Relaxed structures from a DFT study of cyclo[CH(SiCl)CHCHCHCH] adsorbed on Sc/Si-terminated ScSi(010) (axes c < a < b)

They can include metastable forms and reference structures, such as a clean host or a free molecule. Learned potentials proposed many of the starting structures, and made any amorphous part.

A slab (C5ClH5Sc32Si33), relaxed in rev-vdW-DF2 with the first 32 atoms held:
76
Lattice="10.8048 0 0 -0.896 10.7675 0 0 0 25" pbc="T T F"
Sc 0.619 0.673 6
Sc 6.022 0.673 6
Sc 3.096 3.365 6
Sc 8.499 3.365 6
Sc 0.171 6.057 6
Sc 5.574 6.057 6
Sc 2.648 8.749 6
Sc 8.051 8.749 6
Si 3.321 0.673 6.562
Si 8.723 0.673 6.562
Si 0.395 3.365 6.562
Si 5.798 3.365 6.562
Si 2.873 6.057 6.562
Si 8.275 6.057 6.562
Si -0.053 8.749 6.562
Si 5.35 8.749 6.562
Si 4.559 2.019 8.182
Si 9.961 2.019 8.182
Si 1.634 4.711 8.182
Si 7.036 4.711 8.182
Si 4.111 7.403 8.182
Si 9.514 7.403 8.182
Si 1.186 10.095 8.182
Si 6.588 10.095 8.182
Sc 1.858 2.019 8.744
Sc 7.26 2.019 8.744
Sc 4.335 4.711 8.744
Sc 9.738 4.711 8.744
Sc 1.41 7.403 8.744
Sc 6.812 7.403 8.744
Sc 3.887 10.095 8.744
Sc 9.289 10.095 8.744
Sc 4.564 2.015 10.932
Sc 1.621 4.71 10.935
Sc 4.111 7.406 10.933
Sc 9.514 7.396 10.933
Sc 1.187 10.089 10.936
Sc 6.587 10.091 10.935
Sc 9.958 2.026 10.96
Sc 7.042 4.702 10.951
Si 1.84 2.008 11.494
Si 7.267 2.029 11.527
Si 4.343 4.72 11.466
Si 9.733 4.693 11.543
Si 1.409 7.393 11.495
Si 6.807 7.391 11.497
Si 3.889 10.091 11.502
Si 9.291 10.103 11.495
Si 3.095 3.381 12.98
Si 0.623 0.676 13.144
Si 6.047 0.653 13.127
Si 5.556 6.041 13.148
Si 0.156 6.074 13.12
Si 8.493 3.362 13.192
Si 2.649 8.725 13.165
Si 8.051 8.748 13.158
Sc 3.343 0.692 13.611
Sc 8.736 0.664 13.601
Sc 2.843 5.997 13.624
Sc 8.26 6.065 13.594
Sc 5.35 8.733 13.585
Sc -0.052 8.753 13.572
Sc 5.686 3.319 13.772
Sc 0.534 3.407 13.976
H 4.205 1.917 14.84
C 1.744 4.434 15.952
H 2.523 5.208 15.99
C 2.013 3.025 16.074
C 0.356 4.664 16.169
H -0.129 5.637 16.206
Si 3.602 2.021 16.345
C 0.741 2.415 16.313
Cl 5.187 3.71 16.32
C -0.267 3.41 16.365
H 0.582 1.348 16.464
H 9.478 3.246 16.55

A slab (C5ClH5Sc32Si33), relaxed in rev-vdW-DF2 with the first 32 atoms held:
76
Lattice="10.8048 0 0 -0.896 10.7675 0 0 0 25" pbc="T T F"
Sc 0.619 0.673 6
Sc 6.022 0.673 6
Sc 3.096 3.365 6
Sc 8.499 3.365 6
Sc 0.171 6.057 6
Sc 5.574 6.057 6
Sc 2.648 8.749 6
Sc 8.051 8.749 6
Si 3.321 0.673 6.562
Si 8.723 0.673 6.562
Si 0.395 3.365 6.562
Si 5.798 3.365 6.562
Si 2.873 6.057 6.562
Si 8.275 6.057 6.562
Si -0.053 8.749 6.562
Si 5.35 8.749 6.562
Si 4.559 2.019 8.182
Si 9.961 2.019 8.182
Si 1.634 4.711 8.182
Si 7.036 4.711 8.182
Si 4.111 7.403 8.182
Si 9.514 7.403 8.182
Si 1.186 10.095 8.182
Si 6.588 10.095 8.182
Sc 1.858 2.019 8.744
Sc 7.26 2.019 8.744
Sc 4.335 4.711 8.744
Sc 9.738 4.711 8.744
Sc 1.41 7.403 8.744
Sc 6.812 7.403 8.744
Sc 3.887 10.095 8.744
Sc 9.289 10.095 8.744
Sc 4.553 2.028 10.942
Sc 10.005 2.032 10.902
Sc 1.652 4.702 10.95
Sc 4.103 7.38 10.931
Sc 6.583 10.082 10.909
Sc 7.042 4.736 10.953
Sc 9.5 7.406 10.962
Sc 1.165 10.099 10.96
Si 7.298 2.039 11.429
Si 1.886 2.022 11.536
Si 4.345 4.687 11.545
Si 9.752 4.727 11.495
Si 1.397 7.405 11.509
Si 6.803 7.412 11.535
Si 3.857 10.061 11.459
Si 9.274 10.099 11.505
Si 5.971 0.718 12.866
Si 8.553 3.33 13.043
Si 0.595 0.686 13.082
Si 5.535 6.094 13.114
Si 2.666 8.746 13.124
Si 3.155 3.301 13.219
Si 0.149 6.071 13.194
Si 8.061 8.735 13.175
Sc 8.623 0.665 13.642
Sc 0.406 3.364 13.594
Sc 2.863 6.047 13.593
Sc -0.018 8.806 13.657
Sc 5.363 8.886 13.688
Sc 8.198 5.957 13.773
Sc 5.938 3.331 13.879
Sc 3.327 0.517 14.341
Si 6.219 0.71 15.118
Cl 7.165 4.809 15.781
H -0.239 9.747 15.835
H 0.821 1.626 16.05
C 0.704 10.293 15.981
C 1.653 0.939 16.195
H 2.21 8.694 16.427
C 1.942 9.747 16.421
C 2.921 1.254 16.718
C 3.655 0.042 16.856
H 3.281 2.247 16.979
H 3.757 10.712 17.267

A slab (C5ClH5Sc32Si33), relaxed in rev-vdW-DF2 with the first 32 atoms held:
76
Lattice="10.8048 0 0 -0.896 10.7675 0 0 0 25" pbc="T T F"
Sc 0.619 0.673 6
Sc 6.022 0.673 6
Sc 3.096 3.365 6
Sc 8.499 3.365 6
Sc 0.171 6.057 6
Sc 5.574 6.057 6
Sc 2.648 8.749 6
Sc 8.051 8.749 6
Si 3.321 0.673 6.562
Si 8.723 0.673 6.562
Si 0.395 3.365 6.562
Si 5.798 3.365 6.562
Si 2.873 6.057 6.562
Si 8.275 6.057 6.562
Si -0.053 8.749 6.562
Si 5.35 8.749 6.562
Si 4.559 2.019 8.182
Si 9.961 2.019 8.182
Si 1.634 4.711 8.182
Si 7.036 4.711 8.182
Si 4.111 7.403 8.182
Si 9.514 7.403 8.182
Si 1.186 10.095 8.182
Si 6.588 10.095 8.182
Sc 1.858 2.019 8.744
Sc 7.26 2.019 8.744
Sc 4.335 4.711 8.744
Sc 9.738 4.711 8.744
Sc 1.41 7.403 8.744
Sc 6.812 7.403 8.744
Sc 3.887 10.095 8.744
Sc 9.289 10.095 8.744
Sc 4.562 2.016 10.936
Sc 9.963 2.028 10.928
Sc 7.064 4.693 10.919
Sc 4.105 7.396 10.948
Sc 9.511 7.396 10.931
Sc 1.179 10.105 10.937
Sc 6.574 10.089 10.934
Sc 1.653 4.727 10.966
Si 1.863 2.033 11.516
Si 7.26 2 11.497
Si 4.346 4.697 11.494
Si 9.762 4.713 11.515
Si 1.392 7.4 11.501
Si 6.817 7.392 11.48
Si 3.886 10.117 11.507
Si 9.269 10.103 11.482
Si 0.598 0.691 13.126
Si 5.643 5.99 13.06
Si 8.011 8.745 13.114
Si 2.6 8.788 13.064
Si 6.029 0.646 13.15
Si 3.109 3.388 13.173
Si 8.513 3.354 13.157
Si 0.205 6.056 13.193
Sc 8.714 0.659 13.595
Sc 5.821 3.336 13.585
Sc 0.403 3.368 13.605
Sc 8.296 6.058 13.594
Sc -0.124 8.754 13.574
Sc 3.302 0.672 13.726
Sc 3.014 6.188 13.754
Sc 5.276 8.584 13.772
Si 1.679 8.867 15.436
C 4.017 7.351 15.491
H 4.713 9.451 15.459
H 4.451 6.369 15.827
C 5.035 8.43 15.905
Cl 3.211 0.248 16.221
C 2.829 7.678 16.452
H 2.162 6.821 16.676
C 4.763 8.645 17.346
C 3.517 8.229 17.666
H 5.426 9.195 18.016
H 3.028 8.352 18.635
